Relaxed surfaces of Nb5Ga13 (Cmmm)

Miller indices refer to the conventional cell with roughly a = 3.8 Å, b = 40.3 Å, c = 3.8 Å. A slab's termination, or an adsorbate's site, needn't be the most stable one. Unless it was free, the lattice is the bulk crystal's, which may come from another functional.

A (191) slab with OH added as an adsorbate (52 Ga, 1 H, 20 Nb and 1 O atoms), relaxed in RPBE with the first 36 atoms held:
74
Lattice="5.4101 0 0 1.3702 23.8238 0 0 0 21.9968" pbc="T T F"
Ga 5.422 4.519 5.924
Ga 5.424 9.76 5.905
Ga 5.413 14.97 5.901
Ga 1.356 23.022 5.949
Ga 5.359 20.616 6.12
Ga 1.427 7.092 6.237
Ga 4.023 7.104 6.236
Ga 1.419 12.338 6.21
Ga 4.009 12.335 6.209
Ga 4.033 1.831 6.252
Ga 1.392 1.857 6.27
Ga 1.427 17.502 6.314
Ga 3.989 17.506 6.289
Nb 2.718 4.441 6.422
Nb 2.721 9.66 6.398
Nb 2.712 14.885 6.377
Nb 2.641 20.404 6.463
Nb 4.016 23.021 6.509
Nb 5.404 18.707 8.342
Nb 5.413 3.088 8.549
Nb 5.432 8.298 8.524
Ga 1.36 10.876 8.543
Ga 4.094 10.877 8.543
Nb 5.413 13.509 8.499
Ga 1.333 0.438 8.611
Ga 4.052 0.446 8.604
Ga 2.711 2.972 8.632
Ga 1.357 5.654 8.57
Ga 4.086 5.654 8.57
Ga 2.727 8.212 8.622
Ga 2.713 13.449 8.607
Ga 1.335 16.097 8.565
Ga 4.064 16.104 8.564
Ga 4.158 21.311 8.607
Nb 1.428 21.692 8.566
Ga 2.731 18.996 8.747
Ga 5.405 17.69 10.834
Ga 1.379 20.01 10.77
Ga 5.442 1.768 10.892
Ga 5.431 6.986 10.871
Ga 1.392 9.541 10.926
Ga 4.071 9.543 10.923
Nb 2.737 12.11 10.944
Ga 5.44 12.211 10.852
Ga 4.103 14.735 10.884
Ga 1.407 14.755 10.869
Ga 5.462 22.935 10.927
Ga 2.787 22.955 10.902
Nb 2.743 1.703 10.988
Ga 1.389 4.33 10.952
Ga 4.062 4.329 10.954
Nb 2.726 6.909 10.973
Nb 2.714 17.337 10.997
Nb 4.115 20.323 11.209
Nb 5.496 16.02 12.942
Nb 0.023 0.341 13.119
Nb 5.435 5.545 13.102
Nb 5.438 10.753 13.07
Nb 1.399 18.666 13.143
Ga 2.677 21.621 13.148
Ga 1.33 13.316 13.226
Ga 4.136 13.307 13.248
Ga 5.498 21.624 13.222
Ga 1.327 2.883 13.29
Ga 4.144 2.882 13.296
Ga 1.32 8.099 13.259
Ga 4.136 8.098 13.258
Ga 4.167 18.368 13.284
Ga 2.754 15.817 13.46
Ga 2.73 0.31 13.613
Ga 2.732 5.452 13.598
Ga 2.733 10.666 13.569
O 2.611 18.849 14.806
H 2.52 18.147 15.474

A (191) slab (52 Ga and 20 Nb atoms), relaxed in RPBE with the first 36 atoms held:
72
Lattice="5.4101 0 0 1.3702 23.8238 0 0 0 21.9968" pbc="T T F"
Ga 5.422 4.519 5.924
Ga 5.424 9.76 5.905
Ga 5.413 14.97 5.901
Ga 1.356 23.022 5.949
Ga 5.359 20.616 6.12
Ga 1.427 7.092 6.237
Ga 4.023 7.104 6.236
Ga 1.419 12.338 6.21
Ga 4.009 12.335 6.209
Ga 4.033 1.831 6.252
Ga 1.392 1.857 6.27
Ga 1.427 17.502 6.314
Ga 3.989 17.506 6.289
Nb 2.718 4.441 6.422
Nb 2.721 9.66 6.398
Nb 2.712 14.885 6.377
Nb 2.641 20.404 6.463
Nb 4.016 23.021 6.509
Nb 5.404 18.707 8.342
Nb 5.413 3.088 8.549
Nb 5.432 8.298 8.524
Ga 1.36 10.876 8.543
Ga 4.094 10.877 8.543
Nb 5.413 13.509 8.499
Ga 1.333 0.438 8.611
Ga 4.052 0.446 8.604
Ga 2.711 2.972 8.632
Ga 1.357 5.654 8.57
Ga 4.086 5.654 8.57
Ga 2.727 8.212 8.622
Ga 2.713 13.449 8.607
Ga 1.335 16.097 8.565
Ga 4.064 16.104 8.564
Ga 4.158 21.311 8.607
Nb 1.428 21.692 8.566
Ga 2.731 18.996 8.747
Ga 1.386 20.031 10.752
Ga 5.444 1.753 10.891
Ga 5.431 6.987 10.872
Ga 1.392 9.548 10.927
Ga 4.073 9.549 10.926
Nb 2.746 12.117 10.949
Ga 5.447 12.226 10.862
Ga 1.413 14.762 10.882
Ga 4.105 14.756 10.894
Nb 2.687 17.332 10.931
Ga 5.369 17.716 10.887
Ga 2.782 22.933 10.929
Ga 5.462 22.928 10.935
Nb 2.744 1.697 10.997
Ga 1.389 4.326 10.954
Ga 4.063 4.325 10.954
Nb 2.726 6.908 10.973
Nb 4.122 20.321 11.162
Nb 5.516 16.007 12.985
Nb 1.476 18.62 13.036
Nb 0.036 0.318 13.122
Nb 5.436 5.542 13.101
Nb 5.44 10.761 13.075
Ga 1.36 13.352 13.222
Ga 4.128 13.369 13.245
Ga 2.69 21.537 13.182
Ga 5.537 21.529 13.207
Ga 1.329 2.865 13.286
Ga 4.148 2.87 13.285
Ga 1.32 8.108 13.258
Ga 4.135 8.1 13.258
Ga 4.171 18.408 13.366
Ga 2.765 16.001 13.549
Ga 2.745 0.239 13.601
Ga 2.732 5.444 13.592
Ga 2.736 10.679 13.571

A (191) slab with N added as an adsorbate (104 Ga, 1 N and 40 Nb atoms), relaxed in RPBE with the first 72 atoms held:
145
Lattice="10.8203 0 0 1.3702 23.8238 0 0 0 21.9968" pbc="T T F"
Ga 5.422 4.519 5.924
Ga 10.832 4.519 5.924
Ga 5.424 9.76 5.905
Ga 10.834 9.76 5.905
Ga 5.413 14.97 5.9
Ga 10.823 14.97 5.9
Ga 1.357 23.022 5.949
Ga 6.767 23.022 5.949
Ga 5.359 20.616 6.12
Ga 10.769 20.616 6.12
Ga 1.427 7.092 6.237
Ga 4.023 7.104 6.236
Ga 6.837 7.092 6.237
Ga 9.433 7.104 6.236
Ga 1.419 12.338 6.21
Ga 4.009 12.335 6.209
Ga 6.829 12.338 6.21
Ga 9.419 12.335 6.209
Ga 4.033 1.831 6.252
Ga 9.443 1.831 6.252
Ga 1.392 1.857 6.27
Ga 6.802 1.857 6.27
Ga 1.427 17.502 6.314
Ga 3.989 17.506 6.289
Ga 6.837 17.502 6.314
Ga 9.399 17.506 6.289
Nb 2.718 4.441 6.422
Nb 8.128 4.441 6.422
Nb 2.721 9.66 6.398
Nb 8.131 9.66 6.398
Nb 2.712 14.885 6.377
Nb 8.122 14.885 6.377
Nb 2.641 20.404 6.463
Nb 8.051 20.404 6.463
Nb 4.016 23.021 6.509
Nb 9.427 23.021 6.509
Nb 5.404 18.707 8.342
Nb 10.814 18.707 8.342
Nb 5.413 3.088 8.549
Nb 10.823 3.088 8.549
Nb 5.432 8.298 8.524
Nb 10.842 8.298 8.524
Ga 1.36 10.876 8.543
Ga 4.094 10.877 8.543
Ga 6.77 10.876 8.543
Ga 9.504 10.877 8.543
Nb 5.413 13.509 8.499
Nb 10.823 13.509 8.499
Ga 1.333 0.438 8.611
Ga 4.052 0.446 8.604
Ga 6.743 0.438 8.611
Ga 9.462 0.446 8.604
Ga 2.712 2.972 8.632
Ga 8.122 2.972 8.632
Ga 1.357 5.654 8.57
Ga 4.086 5.654 8.57
Ga 6.767 5.654 8.57
Ga 9.496 5.654 8.57
Ga 2.726 8.212 8.622
Ga 8.137 8.212 8.622
Ga 2.713 13.449 8.607
Ga 8.123 13.449 8.607
Ga 1.335 16.097 8.565
Ga 4.064 16.104 8.564
Ga 6.745 16.097 8.565
Ga 9.474 16.104 8.564
Ga 4.158 21.311 8.607
Ga 9.568 21.311 8.607
Nb 1.428 21.692 8.566
Nb 6.838 21.692 8.566
Ga 2.731 18.996 8.747
Ga 8.141 18.996 8.747
Ga 6.81 20.03 10.708
Ga 6.788 14.733 10.841
Ga 1.398 20.029 10.777
Ga 5.446 1.767 10.89
Ga 10.857 1.758 10.889
Ga 5.429 6.983 10.872
Ga 10.841 6.988 10.875
Ga 1.389 9.538 10.928
Ga 4.069 9.538 10.924
Ga 6.798 9.54 10.923
Ga 9.479 9.543 10.924
Nb 2.73 12.111 10.949
Ga 5.428 12.21 10.862
Ga 10.844 12.211 10.856
Ga 4.063 14.717 10.878
Ga 9.514 14.735 10.86
Ga 1.392 14.759 10.882
Nb 8.086 17.314 10.944
Ga 5.38 17.75 10.917
Ga 10.771 17.728 10.876
Ga 2.79 22.939 10.928
Ga 5.465 22.933 10.935
Ga 8.2 22.947 10.929
Ga 10.878 22.936 10.931
Nb 2.745 1.699 10.994
Nb 8.159 1.7 10.997
Ga 1.39 4.331 10.953
Ga 4.063 4.33 10.953
Ga 6.802 4.331 10.958
Ga 9.474 4.33 10.954
Nb 2.724 6.906 10.97
Nb 8.137 6.905 10.973
Nb 8.135 12.107 10.952
Nb 2.712 17.335 10.97
Nb 4.149 20.328 11.163
Nb 9.529 20.333 11.198
Nb 5.46 16.039 12.99
Nb 10.89 16.015 12.961
Nb 0.036 0.334 13.124
Nb 5.448 0.354 13.123
Nb 5.435 5.544 13.103
Nb 10.847 5.543 13.104
Nb 5.432 10.742 13.077
Nb 10.847 10.75 13.071
Nb 1.408 18.599 13.072
Nb 6.779 18.865 13.116
Ga 1.358 13.345 13.231
Ga 2.689 21.554 13.188
Ga 5.547 21.585 13.228
Ga 8.104 21.621 13.218
Ga 10.931 21.59 13.221
Ga 1.332 2.88 13.279
Ga 4.146 2.886 13.29
Ga 6.742 2.878 13.294
Ga 9.563 2.88 13.286
Ga 1.323 8.096 13.267
Ga 4.131 8.098 13.263
Ga 6.728 8.093 13.26
Ga 9.551 8.094 13.263
Ga 4.11 13.319 13.275
Ga 6.704 13.268 13.275
Ga 9.559 13.253 13.266
Ga 8.198 15.674 13.327
Ga 9.494 18.382 13.334
Ga 2.705 15.968 13.526
Ga 2.747 0.268 13.606
Ga 8.153 0.283 13.619
Ga 8.142 5.448 13.596
Ga 2.733 5.455 13.599
Ga 8.138 10.64 13.572
Ga 2.729 10.678 13.575
Ga 3.966 18.57 13.582
N 5.717 17.614 14.161

A (191) slab with N added as an adsorbate (104 Ga, 1 N and 40 Nb atoms), relaxed in RPBE with the first 72 atoms held:
145
Lattice="10.8203 0 0 1.3702 23.8238 0 0 0 21.9968" pbc="T T F"
Ga 5.422 4.519 5.924
Ga 10.832 4.519 5.924
Ga 5.424 9.76 5.905
Ga 10.834 9.76 5.905
Ga 5.413 14.97 5.9
Ga 10.823 14.97 5.9
Ga 1.357 23.022 5.949
Ga 6.767 23.022 5.949
Ga 5.359 20.616 6.12
Ga 10.769 20.616 6.12
Ga 1.427 7.092 6.237
Ga 4.023 7.104 6.236
Ga 6.837 7.092 6.237
Ga 9.433 7.104 6.236
Ga 1.419 12.338 6.21
Ga 4.009 12.335 6.209
Ga 6.829 12.338 6.21
Ga 9.419 12.335 6.209
Ga 4.033 1.831 6.252
Ga 9.443 1.831 6.252
Ga 1.392 1.857 6.27
Ga 6.802 1.857 6.27
Ga 1.427 17.502 6.314
Ga 3.989 17.506 6.289
Ga 6.837 17.502 6.314
Ga 9.399 17.506 6.289
Nb 2.718 4.441 6.422
Nb 8.128 4.441 6.422
Nb 2.721 9.66 6.398
Nb 8.131 9.66 6.398
Nb 2.712 14.885 6.377
Nb 8.122 14.885 6.377
Nb 2.641 20.404 6.463
Nb 8.051 20.404 6.463
Nb 4.016 23.021 6.509
Nb 9.427 23.021 6.509
Nb 5.404 18.707 8.342
Nb 10.814 18.707 8.342
Nb 5.413 3.088 8.549
Nb 10.823 3.088 8.549
Nb 5.432 8.298 8.524
Nb 10.842 8.298 8.524
Ga 1.36 10.876 8.543
Ga 4.094 10.877 8.543
Ga 6.77 10.876 8.543
Ga 9.504 10.877 8.543
Nb 5.413 13.509 8.499
Nb 10.823 13.509 8.499
Ga 1.333 0.438 8.611
Ga 4.052 0.446 8.604
Ga 6.743 0.438 8.611
Ga 9.462 0.446 8.604
Ga 2.712 2.972 8.632
Ga 8.122 2.972 8.632
Ga 1.357 5.654 8.57
Ga 4.086 5.654 8.57
Ga 6.767 5.654 8.57
Ga 9.496 5.654 8.57
Ga 2.726 8.212 8.622
Ga 8.137 8.212 8.622
Ga 2.713 13.449 8.607
Ga 8.123 13.449 8.607
Ga 1.335 16.097 8.565
Ga 4.064 16.104 8.564
Ga 6.745 16.097 8.565
Ga 9.474 16.104 8.564
Ga 4.158 21.311 8.607
Ga 9.568 21.311 8.607
Nb 1.428 21.692 8.566
Nb 6.838 21.692 8.566
Ga 2.731 18.996 8.747
Ga 8.141 18.996 8.747
Ga 6.788 20.035 10.748
Ga 1.386 20.009 10.759
Ga 5.446 1.759 10.888
Ga 10.855 1.762 10.888
Ga 5.432 6.987 10.874
Ga 10.841 6.986 10.872
Ga 1.389 9.546 10.919
Ga 4.071 9.545 10.923
Ga 6.803 9.545 10.926
Ga 9.482 9.545 10.923
Nb 2.737 12.107 10.927
Ga 5.445 12.209 10.857
Ga 10.858 12.235 10.873
Ga 4.102 14.742 10.88
Ga 9.49 14.744 10.883
Ga 1.409 14.76 10.913
Ga 6.812 14.759 10.88
Nb 2.688 17.336 10.902
Nb 8.099 17.331 10.913
Ga 5.366 17.704 10.861
Ga 2.784 22.944 10.932
Ga 5.46 22.936 10.933
Ga 8.192 22.941 10.928
Ga 10.876 22.927 10.949
Nb 2.748 1.699 10.999
Nb 8.154 1.698 11.001
Ga 1.392 4.33 10.955
Ga 4.064 4.33 10.954
Ga 6.802 4.331 10.955
Ga 9.474 4.33 10.954
Nb 2.727 6.905 10.973
Nb 8.136 6.905 10.971
Nb 8.159 12.118 10.959
Ga 10.788 17.729 10.955
Nb 9.536 20.349 11.128
Nb 4.109 20.327 11.19
Nb 5.506 15.999 12.973
Nb 6.853 18.634 13.031
Nb 0.039 0.346 13.123
Nb 5.443 0.331 13.12
Nb 5.439 5.542 13.103
Nb 10.847 5.543 13.1
Nb 5.437 10.749 13.076
Nb 10.85 10.747 13.075
Nb 10.937 16.043 13.112
Ga 6.758 13.336 13.221
Ga 9.558 13.341 13.25
Nb 1.428 18.725 13.202
Ga 8.097 21.538 13.179
Ga 10.956 21.532 13.244
Ga 2.687 21.593 13.215
Ga 5.528 21.577 13.22
Ga 1.331 2.872 13.29
Ga 4.153 2.874 13.285
Ga 6.742 2.875 13.28
Ga 9.558 2.88 13.291
Ga 1.322 8.1 13.253
Ga 4.139 8.093 13.259
Ga 6.734 8.094 13.261
Ga 9.547 8.09 13.26
Ga 1.366 13.241 13.286
Ga 4.128 13.284 13.25
Ga 4.176 18.398 13.256
Ga 9.461 18.515 13.264
Ga 2.863 15.922 13.507
Ga 8.166 16.008 13.545
Ga 8.16 0.237 13.595
Ga 2.743 0.264 13.615
Ga 2.733 5.44 13.592
Ga 8.145 5.442 13.598
Ga 2.734 10.645 13.57
Ga 8.144 10.655 13.568
N 1.278 17.072 14.283

A (191) slab (104 Ga and 40 Nb atoms), relaxed in RPBE with the first 72 atoms held:
144
Lattice="10.8203 0 0 1.3702 23.8238 0 0 0 21.9968" pbc="T T F"
Ga 5.422 4.519 5.924
Ga 10.832 4.519 5.924
Ga 5.424 9.76 5.905
Ga 10.834 9.76 5.905
Ga 5.413 14.97 5.9
Ga 10.823 14.97 5.9
Ga 1.357 23.022 5.949
Ga 6.767 23.022 5.949
Ga 5.359 20.616 6.12
Ga 10.769 20.616 6.12
Ga 1.427 7.092 6.237
Ga 4.023 7.104 6.236
Ga 6.837 7.092 6.237
Ga 9.433 7.104 6.236
Ga 1.419 12.338 6.21
Ga 4.009 12.335 6.209
Ga 6.829 12.338 6.21
Ga 9.419 12.335 6.209
Ga 4.033 1.831 6.252
Ga 9.443 1.831 6.252
Ga 1.392 1.857 6.27
Ga 6.802 1.857 6.27
Ga 1.427 17.502 6.314
Ga 3.989 17.506 6.289
Ga 6.837 17.502 6.314
Ga 9.399 17.506 6.289
Nb 2.718 4.441 6.422
Nb 8.128 4.441 6.422
Nb 2.721 9.66 6.398
Nb 8.131 9.66 6.398
Nb 2.712 14.885 6.377
Nb 8.122 14.885 6.377
Nb 2.641 20.404 6.463
Nb 8.051 20.404 6.463
Nb 4.016 23.021 6.509
Nb 9.427 23.021 6.509
Nb 5.404 18.707 8.342
Nb 10.814 18.707 8.342
Nb 5.413 3.088 8.549
Nb 10.823 3.088 8.549
Nb 5.432 8.298 8.524
Nb 10.842 8.298 8.524
Ga 1.36 10.876 8.543
Ga 4.094 10.877 8.543
Ga 6.77 10.876 8.543
Ga 9.504 10.877 8.543
Nb 5.413 13.509 8.499
Nb 10.823 13.509 8.499
Ga 1.333 0.438 8.611
Ga 4.052 0.446 8.604
Ga 6.743 0.438 8.611
Ga 9.462 0.446 8.604
Ga 2.712 2.972 8.632
Ga 8.122 2.972 8.632
Ga 1.357 5.654 8.57
Ga 4.086 5.654 8.57
Ga 6.767 5.654 8.57
Ga 9.496 5.654 8.57
Ga 2.726 8.212 8.622
Ga 8.137 8.212 8.622
Ga 2.713 13.449 8.607
Ga 8.123 13.449 8.607
Ga 1.335 16.097 8.565
Ga 4.064 16.104 8.564
Ga 6.745 16.097 8.565
Ga 9.474 16.104 8.564
Ga 4.158 21.311 8.607
Ga 9.568 21.311 8.607
Nb 1.428 21.692 8.566
Nb 6.838 21.692 8.566
Ga 2.731 18.996 8.747
Ga 8.141 18.996 8.747
Ga 1.383 20.03 10.75
Ga 6.794 20.032 10.751
Ga 5.442 1.756 10.891
Ga 10.852 1.757 10.891
Ga 5.43 6.99 10.875
Ga 10.841 6.991 10.875
Ga 6.799 9.549 10.928
Ga 1.389 9.55 10.928
Ga 4.069 9.55 10.929
Ga 9.48 9.55 10.928
Nb 2.743 12.117 10.95
Nb 8.153 12.115 10.946
Ga 5.445 12.232 10.865
Ga 10.855 12.234 10.866
Ga 1.407 14.768 10.88
Ga 4.1 14.759 10.895
Ga 6.818 14.764 10.881
Ga 9.509 14.76 10.898
Nb 2.688 17.335 10.932
Nb 8.096 17.336 10.931
Ga 5.37 17.717 10.889
Ga 10.78 17.715 10.889
Ga 2.78 22.934 10.932
Ga 5.459 22.924 10.934
Ga 8.191 22.934 10.93
Ga 10.869 22.925 10.933
Nb 2.742 1.693 10.996
Nb 8.152 1.693 10.995
Ga 1.387 4.329 10.957
Ga 4.06 4.327 10.956
Ga 6.797 4.328 10.957
Ga 9.471 4.327 10.956
Nb 2.725 6.906 10.971
Nb 8.135 6.906 10.972
Nb 4.118 20.32 11.16
Nb 9.529 20.319 11.165
Nb 5.515 16.006 12.986
Nb 10.928 16.009 12.99
Nb 1.468 18.627 13.04
Nb 6.881 18.625 13.039
Nb 0.029 0.319 13.121
Nb 5.441 0.319 13.121
Nb 5.433 5.543 13.102
Nb 10.844 5.544 13.102
Nb 5.438 10.762 13.075
Nb 10.848 10.764 13.075
Ga 6.77 13.346 13.226
Ga 1.357 13.355 13.224
Ga 4.127 13.372 13.245
Ga 2.681 21.533 13.185
Ga 5.53 21.531 13.213
Ga 8.095 21.541 13.186
Ga 10.938 21.537 13.212
Ga 1.326 2.865 13.288
Ga 4.144 2.871 13.289
Ga 6.736 2.863 13.289
Ga 9.553 2.87 13.29
Ga 1.319 8.109 13.261
Ga 4.134 8.101 13.263
Ga 6.729 8.107 13.261
Ga 9.543 8.102 13.263
Ga 9.535 13.369 13.25
Ga 4.164 18.404 13.362
Ga 9.574 18.404 13.368
Ga 8.174 16.001 13.548
Ga 2.737 0.239 13.599
Ga 8.147 0.247 13.604
Ga 2.73 5.448 13.596
Ga 8.14 5.445 13.595
Ga 2.733 10.685 13.573
Ga 8.143 10.685 13.574
Ga 2.765 16.009 13.552
